Relaxed structures: Pnnm CuSe2(101) on P42/mnm GeO2(100)

2 cells of CuSe2(101) on 6 of GeO2(100), with [11-1] along [001]; the film is strained by +0.1% and −2.0% in the plane and +1.6% along its normal. The learned potential PET-MAD placed the film on the substrate, for up to three pairs of terminations. DFT then relaxed up to 6 Å on each side of the interface, with the rest of the substrate held and the rest of the film rigid, and the same atoms of each slab alone.

The interface (16 Cu, 48 Ge, 96 O and 32 Se atoms), relaxed in r2SCAN+rVV10:
192
Lattice="8.6258 0 0 0 8.7991 0 0 0 43.2" pbc="T T F"
O 2.874 1.603 6.661
O 5.75 1.603 6.661
O 8.625 1.603 6.661
O 2.874 6.002 6.661
O 5.75 6.002 6.661
O 8.625 6.002 6.661
Ge 1.437 2.125 7.633
Ge 4.312 2.125 7.633
Ge 7.187 2.125 7.633
Ge 1.437 6.524 7.633
Ge 4.312 6.524 7.633
Ge 7.187 6.524 7.633
O 0 3.203 8.403
O 2.876 3.203 8.403
O 5.751 3.203 8.403
O 0 7.603 8.403
O 2.876 7.603 8.403
O 5.751 7.603 8.403
O 1.438 0.923 9.018
O 4.313 0.923 9.018
O 7.188 0.923 9.018
O 1.438 5.323 9.018
O 4.313 5.323 9.018
O 7.188 5.323 9.018
Ge 0 0.002 9.832
Ge 2.875 0.002 9.832
Ge 5.751 0.002 9.832
Ge 0 4.402 9.832
Ge 2.875 4.402 9.832
Ge 5.751 4.402 9.832
O 1.438 3.545 10.676
O 4.313 3.545 10.676
O 7.189 3.545 10.676
O 1.438 7.944 10.676
O 4.313 7.944 10.676
O 7.189 7.944 10.676
O 0 1.345 11.183
O 2.875 1.345 11.183
O 5.751 1.345 11.183
O 0 5.744 11.183
O 2.875 5.744 11.183
O 5.751 5.744 11.183
Ge 1.438 2.2 12.034
Ge 4.313 2.2 12.034
Ge 7.188 2.2 12.034
Ge 1.438 6.599 12.034
Ge 4.313 6.599 12.034
Ge 7.188 6.599 12.034
O 0 3.055 12.89
O 2.875 3.055 12.89
O 5.751 3.055 12.89
O 0 7.455 12.89
O 2.875 7.455 12.89
O 5.751 7.455 12.89
O 1.438 0.856 13.378
O 4.313 0.856 13.378
O 7.188 0.856 13.378
O 1.438 5.255 13.378
O 4.313 5.255 13.378
O 7.188 5.255 13.378
Ge 0 0 14.234
Ge 2.875 0 14.234
Ge 5.751 0 14.234
Ge 0 4.4 14.234
Ge 2.875 4.4 14.234
Ge 5.751 4.4 14.234
O 1.438 3.544 15.09
O 4.313 3.544 15.09
O 7.188 3.544 15.09
O 1.438 7.943 15.09
O 4.313 7.943 15.09
O 7.188 7.943 15.09
O 0 1.344 15.578
O 2.875 1.344 15.578
O 5.751 1.344 15.578
O 0 5.744 15.578
O 2.875 5.744 15.578
O 5.751 5.744 15.578
Ge 1.438 2.2 16.434
Ge 4.313 2.2 16.434
Ge 7.188 2.2 16.434
Ge 1.438 6.599 16.434
Ge 4.313 6.599 16.434
Ge 7.188 6.599 16.434
O 0 3.055 17.29
O 2.875 3.055 17.29
O 5.751 3.055 17.29
O 0 7.455 17.29
O 2.875 7.455 17.29
O 5.751 7.455 17.29
O 1.438 0.856 17.778
O 4.313 0.856 17.778
O 7.188 0.856 17.778
O 1.438 5.255 17.778
O 4.313 5.255 17.778
O 7.188 5.255 17.778
Ge 0 0 18.634
Ge 2.875 0 18.634
Ge 5.751 0 18.634
Ge 0 4.4 18.634
Ge 2.875 4.4 18.634
Ge 5.751 4.4 18.634
O 1.437 3.539 19.474
O 4.316 3.545 19.475
O 7.194 3.538 19.472
O 1.431 7.94 19.48
O 4.31 7.935 19.476
O 7.191 7.94 19.484
O 0.005 1.344 19.997
O 2.878 1.334 19.989
O 5.761 1.331 19.993
O 0 5.734 20.005
O 2.872 5.729 20.001
O 5.75 5.732 19.997
Ge 1.441 2.211 20.839
Ge 4.323 2.199 20.82
Ge 7.204 2.21 20.842
Ge 1.429 6.595 20.845
Ge 4.31 6.599 20.831
Ge 7.186 6.601 20.846
O 2.894 3.128 21.617
O 5.763 3.12 21.633
O 2.858 7.516 21.636
O 5.743 7.528 21.636
O 0.013 3.131 21.665
O 8.621 7.523 21.662
O 1.437 0.994 22.252
O 4.309 1.009 22.258
O 7.185 1.001 22.274
O 1.458 5.398 22.304
O 4.327 5.398 22.254
O 7.19 5.405 22.278
Ge 2.927 4.304 23.017
Ge 5.785 4.324 23.008
Ge 2.84 8.733 22.996
Ge 5.719 8.727 23.021
Ge 0.047 4.331 23.092
Ge 8.591 8.729 23.052
O 1.523 3.648 23.942
O 4.26 8.111 23.913
O 7.203 3.748 23.981
O 4.367 3.762 23.98
O 7.139 8.147 23.992
O 1.417 8.206 24.016
Se 0.506 5.522 26.039
Se 8.169 2.09 26.113
Se 3.825 6.489 26.113
Se 5.014 1.129 26.24
Cu 1.56 3.32 26.729
Cu 1.69 7.579 26.731
Cu 5.883 7.68 26.842
Cu 6.043 3.203 26.885
Se 2.785 1.078 27.01
Se 7.048 5.477 27.129
Se 8.167 0.015 27.21
Se 3.774 4.417 27.217
Se 1.02 3.682 29.186
Se 2.05 7.073 29.192
Se 5.34 8.088 29.235
Se 6.384 2.674 29.29
Cu 3.121 0.479 29.586
Cu 7.473 4.897 29.635
Cu 7.525 0.414 29.658
Cu 3.187 4.829 29.66
Se 0.992 1.613 30.272
Se 4.277 2.597 30.273
Se 5.303 6.006 30.295
Se 8.619 7.015 30.287
Se 6.828 0.826 32.139
Se 7.856 4.187 32.149
Se 2.515 5.226 32.139
Se 3.543 8.587 32.149
Cu 0.318 2.005 32.765
Cu 4.682 1.952 32.752
Cu 0.369 6.351 32.752
Cu 4.631 6.405 32.765
Se 2.497 3.123 33.195
Se 5.763 4.174 33.188
Se 6.81 7.522 33.195
Se 1.45 8.573 33.188
Se 5.079 1.357 35.319
Se 8.343 2.411 35.341
Se 0.766 5.757 35.319
Se 4.03 6.811 35.341
Cu 1.981 3.497 35.576
Cu 6.131 3.668 35.569
Cu 6.294 7.896 35.576
Cu 1.818 8.068 35.569
Se 8.315 0.274 36.374
Se 2.964 1.327 36.351
Se 4.002 4.674 36.374
Se 7.277 5.727 36.351

The strained slab of Pnnm CuSe2(101) alone (16 Cu and 32 Se atoms), relaxed in r2SCAN+rVV10:
48
Lattice="8.6258 0 0 0 8.7991 0 0 0 24" pbc="T T F"
Se 4.912 1.181 6.937
Se 8.161 2.258 6.906
Se 0.599 5.581 6.937
Se 3.848 6.658 6.906
Cu 6.024 3.244 7.66
Cu 1.552 3.403 7.655
Cu 1.711 7.644 7.66
Cu 5.865 7.803 7.655
Se 8.136 0.107 7.897
Se 2.777 1.157 7.919
Se 3.823 4.507 7.897
Se 7.089 5.557 7.919
Se 1.048 3.775 10.045
Se 5.361 8.175 10.045
Se 6.392 2.741 10.052
Se 2.079 7.141 10.052
Cu 7.549 0.485 10.417
Cu 3.149 0.567 10.428
Cu 3.235 4.885 10.418
Cu 7.462 4.966 10.428
Se 1 1.681 11.087
Se 4.301 2.691 11.076
Se 5.313 6.081 11.087
Se 8.614 7.091 11.076
Se 6.846 0.917 12.955
Se 7.875 4.278 12.964
Se 2.534 5.317 12.955
Se 3.562 8.677 12.964
Cu 4.7 2.042 13.567
Cu 0.336 2.096 13.58
Cu 0.387 6.442 13.567
Cu 4.649 6.495 13.58
Se 2.516 3.213 14.01
Se 5.781 4.264 14.003
Se 6.829 7.613 14.01
Se 1.468 8.664 14.003
Se 5.098 1.448 16.134
Se 0.785 5.847 16.134
Se 8.361 2.502 16.157
Se 4.048 6.901 16.157
Cu 2 3.587 16.392
Cu 6.15 3.759 16.384
Cu 6.312 7.987 16.392
Cu 1.837 8.159 16.384
Se 8.333 0.365 17.189
Se 2.983 1.418 17.167
Se 4.02 4.764 17.189
Se 7.296 5.817 17.167
